Relaxed structures: MgFeSn2O6

In MgFeSn2O6, every Fe atom was replaced by Mn, Co or Ni. Each began in the structure of MgFeSn2O6, and the atoms and the lattice relaxed within its symmetry.

MgFeSn2O6 (R3), spin-polarized, relaxed in PBEsol:
{"group": "R3", "cell": {"a": 5.3, "c": 14.125}, "sites": [["Fe", "3a", 0, 0, 0.285], ["Mg", "3a", 0, 0, 0.9995], ["O", "9b", 0.0015, 0.7018, 0.3943], ["O", "9b", 0.0337, 0.3651, 0.5596], ["Sn", "3a", 0, 0, 0.4963], ["Sn", "3a", 0, 0, 0.7889]]}

MgMnSn2O6 (R3), spin-polarized, relaxed in PBEsol:
{"group": "R3", "cell": {"a": 5.324, "c": 14.218}, "sites": [["Mg", "3a", 0, 0, 0.0005], ["Mn", "3a", 0, 0, 0.2795], ["O", "9b", 0.0026, 0.6975, 0.3962], ["O", "9b", 0.0448, 0.3623, 0.5595], ["Sn", "3a", 0, 0, 0.4934], ["Sn", "3a", 0, 0, 0.791]]}

MgCoSn2O6 (R3), spin-polarized, relaxed in PBEsol:
{"group": "R3", "cell": {"a": 5.28, "c": 14.036}, "sites": [["Co", "3a", 0, 0, 0.2849], ["Mg", "3a", 0, 0, 0.9996], ["O", "9b", 0.0033, 0.702, 0.3942], ["O", "9b", 0.0342, 0.3648, 0.5596], ["Sn", "3a", 0, 0, 0.4963], ["Sn", "3a", 0, 0, 0.7895]]}

MgNiSn2O6 (R3), spin-polarized, relaxed in PBEsol:
{"group": "R3", "cell": {"a": 5.259, "c": 13.999}, "sites": [["Mg", "3a", 0, 0, 0.9986], ["Ni", "3a", 0, 0, 0.2908], ["O", "9b", 0.0013, 0.3019, 0.8923], ["O", "9b", 0.0037, 0.7038, 0.3929], ["Sn", "3a", 0, 0, 0.4972], ["Sn", "3a", 0, 0, 0.7891]]}
